Relaxed surfaces of SrCu4Ga2 (I4/mmm)

Miller indices refer to the conventional cell with roughly a = 6.5 Å, c = 5.2 Å. A slab's termination, or an adsorbate's site, needn't be the most stable one. Unless it was free, the lattice is the bulk crystal's, which may come from another functional.

A (312) slab (48 Cu, 24 Ga and 12 Sr atoms), relaxed in r2SCAN with the first 34 atoms held:
84
Lattice="10.5494 0 0 0.0993 12.8997 0 0 0 25.0743" pbc="T T F"
Sr 2.687 3.194 10.925
Sr 7.962 3.194 10.925
Ga 4.031 6.419 10.925
Ga 9.305 6.419 10.925
Ga 1.443 12.869 10.925
Ga 6.718 12.869 10.925
Cu 1.393 6.01 11.33
Cu 6.668 6.01 11.33
Cu 1.59 10.242 11.528
Cu 6.864 10.242 11.528
Cu 5.178 4.193 11.934
Cu 10.452 4.193 11.934
Cu 0.099 8.425 12.132
Cu 5.374 8.425 12.132
Ga 0.05 1.566 12.537
Ga 5.324 1.566 12.537
Ga 2.737 8.016 12.537
Ga 8.011 8.016 12.537
Sr 4.08 11.241 12.537
Sr 9.355 11.241 12.537
Cu 2.687 1.158 12.942
Cu 7.962 1.158 12.942
Cu 2.884 5.389 13.141
Cu 8.158 5.389 13.141
Cu 1.296 12.24 13.546
Cu 6.571 12.24 13.546
Cu 1.393 3.573 13.744
Cu 6.668 3.573 13.744
Ga 4.031 3.164 14.15
Ga 9.305 3.164 14.15
Sr 0.099 6.389 14.15
Sr 5.374 6.389 14.15
Ga 1.443 9.613 14.15
Ga 6.718 9.613 14.15
Sr 10.494 12.896 7.482
Ga 1.463 3.037 7.903
Ga 9.423 9.632 8.015
Ga 6.684 3.307 8.08
Cu 3.953 3.137 8.237
Cu 9.24 3.061 8.207
Cu 9.309 7.25 8.641
Cu 2.475 0.999 8.825
Cu 7.602 1.098 8.82
Cu 2.73 5.224 9.018
Cu 7.983 5.265 8.954
Sr 6.318 8.111 8.969
Sr 1.552 8.154 8.968
Ga 0.153 4.894 9.235
Ga 7.972 11.236 9.306
Ga 2.827 11.281 9.284
Cu 5.35 4.793 9.497
Cu 0.127 10.96 9.753
Cu 5.326 11.125 9.762
Cu 0.175 2.105 9.918
Cu 5.446 2.071 9.851
Cu 9.242 0.28 10.41
Cu 9.01 9.021 10.429
Cu 3.808 9.251 10.474
Cu 3.982 0.339 10.551
Cu 9.354 9.244 14.523
Cu 9.527 0.332 14.6
Cu 4.326 0.561 14.646
Cu 4.094 9.303 14.665
Cu 2.611 7.478 15.156
Cu 7.89 7.512 15.224
Cu 8.11 11.357 15.312
Cu 2.759 11.523 15.322
Cu 7.985 4.79 15.577
Ga 2.634 4.689 15.839
Ga 5.463 11.247 15.768
Ga 10.608 11.201 15.79
Sr 1.235 1.429 16.106
Sr 7.018 1.471 16.106
Cu 5.353 4.317 16.121
Cu 0.056 4.358 16.056
Cu 0.312 8.584 16.249
Cu 5.733 8.485 16.255
Cu 4.027 2.333 16.434
Cu 9.383 6.446 16.837
Cu 4.095 6.522 16.867
Ga 6.652 6.276 16.994
Ga 4.012 12.85 17.059
Ga 1.323 6.546 17.171
Sr 2.941 9.586 17.592

A (312) slab with F added as an adsorbate (48 Cu, 1 F, 24 Ga and 12 Sr atoms), relaxed in r2SCAN with the first 45 atoms held:
85
Lattice="10.5494 0 0 0.0993 12.8997 0 0 0 25.0743" pbc="T T F"
Sr 10.494 12.896 6.232
Ga 1.463 3.037 6.653
Ga 6.684 3.307 6.83
Ga 9.423 9.632 6.765
Cu 3.953 3.137 6.987
Cu 9.24 3.061 6.957
Cu 9.309 7.25 7.391
Cu 2.475 0.999 7.575
Cu 7.602 1.098 7.57
Cu 7.983 5.265 7.704
Sr 6.318 8.111 7.719
Sr 1.552 8.154 7.718
Cu 2.73 5.224 7.768
Ga 0.153 4.894 7.985
Ga 2.827 11.281 8.034
Ga 7.972 11.236 8.056
Cu 5.35 4.793 8.247
Cu 0.127 10.96 8.503
Cu 5.326 11.125 8.512
Cu 5.446 2.071 8.601
Cu 0.175 2.105 8.668
Cu 9.242 0.28 9.16
Cu 9.01 9.021 9.179
Cu 3.808 9.251 9.224
Cu 3.982 0.339 9.301
Sr 2.687 3.194 9.675
Sr 7.962 3.194 9.675
Ga 4.031 6.419 9.675
Ga 9.305 6.419 9.675
Ga 1.443 12.869 9.675
Ga 6.718 12.869 9.675
Cu 1.393 6.01 10.08
Cu 6.668 6.01 10.08
Cu 1.59 10.242 10.278
Cu 6.864 10.242 10.278
Cu 5.178 4.193 10.684
Cu 10.452 4.193 10.684
Cu 0.099 8.425 10.882
Cu 5.374 8.425 10.882
Ga 0.05 1.566 11.287
Ga 5.324 1.566 11.287
Ga 2.737 8.016 11.287
Ga 8.011 8.016 11.287
Sr 4.08 11.241 11.287
Sr 9.355 11.241 11.287
Cu 8.084 5.249 11.838
Cu 2.611 1.274 11.933
Cu 7.835 1.321 11.944
Cu 2.769 5.37 11.953
Cu 1.227 12.339 12.354
Cu 6.585 12.311 12.5
Cu 1.306 3.386 12.683
Cu 6.567 3.406 12.714
Ga 3.959 3.271 12.755
Sr 5.345 6.377 12.827
Sr 10.551 6.356 12.807
Ga 1.413 9.673 12.846
Ga 6.633 9.629 12.875
Ga 9.228 3.234 12.969
Cu 9.33 9.201 13.215
Cu 9.492 0.29 13.314
Cu 4.414 0.583 13.414
Cu 4.026 9.292 13.378
Cu 2.542 7.463 13.837
Cu 7.807 7.598 14.05
Cu 8.103 11.279 14.091
Cu 2.714 11.556 14.059
Cu 7.9 4.857 14.339
Ga 10.584 11.153 14.528
Ga 2.581 4.635 14.629
Ga 5.39 11.235 14.589
Cu 5.265 4.301 14.829
Cu 10.576 4.407 14.799
Cu 0.286 8.574 14.942
Cu 3.8 2.368 15.015
Cu 5.636 8.509 14.997
Sr 7.213 1.464 15.29
Sr 0.759 1.399 15.439
Cu 4.006 6.525 15.577
Cu 9.351 6.478 15.551
Ga 6.527 6.291 15.729
Ga 3.764 0.028 15.75
Ga 1.285 6.545 15.857
Sr 2.865 9.589 16.316
F 9.222 1.483 16.419

A (312) slab (48 Cu, 24 Ga and 12 Sr atoms), relaxed in r2SCAN with the first 45 atoms held:
84
Lattice="10.5494 0 0 0.0993 12.8997 0 0 0 25.0743" pbc="T T F"
Sr 10.494 12.896 6.232
Ga 1.463 3.037 6.653
Ga 6.684 3.307 6.83
Ga 9.423 9.632 6.765
Cu 3.953 3.137 6.987
Cu 9.24 3.061 6.957
Cu 9.309 7.25 7.391
Cu 2.475 0.999 7.575
Cu 7.602 1.098 7.57
Cu 7.983 5.265 7.704
Sr 6.318 8.111 7.719
Sr 1.552 8.154 7.718
Cu 2.73 5.224 7.768
Ga 0.153 4.894 7.985
Ga 2.827 11.281 8.034
Ga 7.972 11.236 8.056
Cu 5.35 4.793 8.247
Cu 0.127 10.96 8.503
Cu 5.326 11.125 8.512
Cu 5.446 2.071 8.601
Cu 0.175 2.105 8.668
Cu 9.242 0.28 9.16
Cu 9.01 9.021 9.179
Cu 3.808 9.251 9.224
Cu 3.982 0.339 9.301
Sr 2.687 3.194 9.675
Sr 7.962 3.194 9.675
Ga 4.031 6.419 9.675
Ga 9.305 6.419 9.675
Ga 1.443 12.869 9.675
Ga 6.718 12.869 9.675
Cu 1.393 6.01 10.08
Cu 6.668 6.01 10.08
Cu 1.59 10.242 10.278
Cu 6.864 10.242 10.278
Cu 5.178 4.193 10.684
Cu 10.452 4.193 10.684
Cu 0.099 8.425 10.882
Cu 5.374 8.425 10.882
Ga 0.05 1.566 11.287
Ga 5.324 1.566 11.287
Ga 2.737 8.016 11.287
Ga 8.011 8.016 11.287
Sr 4.08 11.241 11.287
Sr 9.355 11.241 11.287
Cu 8.097 5.226 11.85
Cu 2.6 1.26 11.871
Cu 7.845 1.299 11.896
Cu 2.796 5.388 11.937
Cu 1.222 12.321 12.346
Cu 6.579 12.29 12.459
Cu 1.321 3.438 12.609
Cu 6.566 3.421 12.68
Ga 3.948 3.258 12.764
Sr 5.367 6.383 12.828
Sr 10.553 6.35 12.816
Ga 6.647 9.626 12.859
Ga 1.417 9.676 12.862
Ga 9.236 3.162 13.043
Cu 9.349 9.213 13.207
Cu 9.456 0.321 13.389
Cu 4.349 0.553 13.388
Cu 4.026 9.292 13.386
Cu 2.546 7.453 13.835
Cu 7.834 7.608 14.048
Cu 8.093 11.28 14.104
Cu 2.735 11.548 14.051
Cu 7.909 4.818 14.364
Ga 2.608 4.67 14.6
Ga 5.421 11.2 14.575
Ga 10.57 11.184 14.551
Cu 5.294 4.34 14.84
Cu 0.045 4.383 14.825
Sr 1.136 1.406 14.992
Sr 6.975 1.408 15.029
Cu 3.953 2.361 15.046
Cu 5.657 8.523 14.995
Cu 0.274 8.573 14.95
Cu 4.034 6.546 15.573
Cu 9.352 6.458 15.563
Ga 6.562 6.314 15.733
Ga 3.96 12.879 15.78
Ga 1.288 6.549 15.87
Sr 2.863 9.593 16.312
